Relaxed structures: Na(110) on TaN-ended TaN(10−11) (tungsten carbide structure)

The metal film is strained to fit the substrate, and the learned potential PET-MAD placed it. DFT then relaxed the substrate's upper half and the film's two nearest planes, with the rest of the film rigid.

The strained film alone (28 Na atoms), relaxed in r2SCAN+rVV10:
28
Lattice="-2.0894 5.4745 0 -13.2993 -8.2117 0 0 0 30.0555" pbc="T T F"
Na -13.73 -5.387 15.658
Na -9.643 -3.816 15.693
Na -5.655 -2.282 15.704
Na -12.74 -1.883 15.738
Na -1.502 -0.712 15.718
Na -4.679 1.215 15.686
Na -8.676 -0.301 15.768
Na -2.548 2.078 18.532
Na -11.734 -4.566 18.587
Na -7.661 -3.011 18.619
Na -14.837 -2.617 18.604
Na -3.578 -1.449 18.579
Na -10.744 -1.051 18.625
Na -6.655 0.513 18.63
Na -13.819 -5.308 21.546
Na -9.72 -3.743 21.546
Na -5.622 -2.179 21.546
Na -12.814 -1.788 21.546
Na -1.524 -0.615 21.546
Na -8.716 -0.224 21.546
Na -4.618 1.34 21.546
Na -11.769 -4.526 24.522
Na -7.671 -2.961 24.522
Na -14.863 -2.57 24.522
Na -3.573 -1.397 24.522
Na -10.765 -1.006 24.522
Na -6.667 0.558 24.522
Na -2.568 2.122 24.522

The substrate's slab alone (40 N and 40 Ta atoms), relaxed in r2SCAN+rVV10:
80
Lattice="-2.0894 5.4745 0 -13.2993 -8.2117 0 0 0 30.0555" pbc="T T F"
Ta -12.113 -4.624 5.5
Ta -8.005 -4.624 5.5
Ta -13.158 -1.887 5.5
Ta -9.05 -1.887 5.5
Ta -4.941 -1.887 5.5
Ta -5.986 0.85 5.5
Ta -1.878 0.85 5.5
Ta -2.922 3.588 5.5
N -14.112 -5.387 5.837
N -10.004 -5.387 5.837
N -15.157 -2.65 5.837
N -11.049 -2.65 5.837
N -6.94 -2.65 5.837
N -7.985 0.087 5.837
N -3.877 0.087 5.837
N -4.921 2.825 5.837
Ta -13.153 -6.589 7.373
Ta -14.198 -3.852 7.373
Ta -10.09 -3.852 7.373
Ta -11.134 -1.114 7.373
Ta -7.026 -1.114 7.373
Ta -2.918 -1.114 7.373
Ta -8.071 1.623 7.373
Ta -3.962 1.623 7.373
N -12.133 -4.631 7.665
N -8.025 -4.631 7.665
N -13.178 -1.894 7.665
N -9.07 -1.894 7.665
N -4.961 -1.894 7.665
N -6.006 0.843 7.665
N -1.898 0.843 7.665
N -2.942 3.58 7.665
Ta -11.139 -5.819 9.279
Ta -12.184 -3.082 9.279
Ta -8.076 -3.082 9.279
Ta -9.121 -0.345 9.279
Ta -5.012 -0.345 9.279
Ta -0.904 -0.345 9.279
Ta -6.057 2.392 9.279
Ta -1.949 2.392 9.279
N -13.194 -6.603 9.597
N -14.238 -3.866 9.597
N -10.13 -3.866 9.597
N -11.175 -1.129 9.597
N -7.066 -1.129 9.597
N -2.958 -1.129 9.597
N -8.111 1.608 9.597
N -4.003 1.608 9.597
Ta -13.239 -5.051 11.195
Ta -9.131 -5.051 11.195
Ta -14.284 -2.314 11.195
Ta -10.175 -2.314 11.195
Ta -6.067 -2.314 11.195
Ta -7.112 0.423 11.195
Ta -3.003 0.423 11.195
Ta -4.048 3.16 11.195
N -11.178 -5.832 11.507
N -12.223 -3.095 11.507
N -8.115 -3.095 11.507
N -9.159 -0.358 11.507
N -5.051 -0.358 11.507
N -0.943 -0.358 11.507
N -6.096 2.38 11.507
N -1.988 2.38 11.507
Ta -11.147 -4.251 13.068
Ta -7.039 -4.251 13.068
Ta -12.192 -1.514 13.068
Ta -8.084 -1.514 13.068
Ta -3.975 -1.514 13.068
Ta -5.02 1.223 13.068
Ta -0.912 1.223 13.068
Ta -1.957 3.961 13.068
N -13.384 -5.105 13.332
N -9.276 -5.105 13.332
N -14.429 -2.368 13.332
N -10.321 -2.368 13.332
N -6.212 -2.368 13.332
N -7.257 0.37 13.332
N -3.149 0.37 13.332
N -4.193 3.107 13.332

The strained film alone (28 Na atoms), relaxed in r2SCAN+rVV10:
28
Lattice="-2.0894 5.4745 0 -13.2993 -8.2117 0 0 0 30.0555" pbc="T T F"
Na -13.76 -5.285 15.717
Na -9.662 -3.721 15.717
Na -5.564 -2.157 15.717
Na -12.756 -1.766 15.717
Na -1.466 -0.593 15.717
Na -8.658 -0.202 15.717
Na -4.559 1.362 15.717
Na -11.716 -4.51 18.586
Na -7.617 -2.946 18.586
Na -14.809 -2.555 18.586
Na -3.519 -1.382 18.586
Na -10.711 -0.991 18.586
Na -6.613 0.573 18.586
Na -2.515 2.137 18.586
Na -13.763 -5.29 21.545
Na -9.664 -3.726 21.545
Na -5.566 -2.162 21.545
Na -12.758 -1.771 21.545
Na -1.468 -0.598 21.545
Na -8.66 -0.207 21.545
Na -4.562 1.357 21.545
Na -11.714 -4.508 24.522
Na -7.615 -2.944 24.522
Na -14.807 -2.553 24.522
Na -3.517 -1.38 24.522
Na -10.709 -0.989 24.522
Na -6.611 0.575 24.522
Na -2.513 2.139 24.522
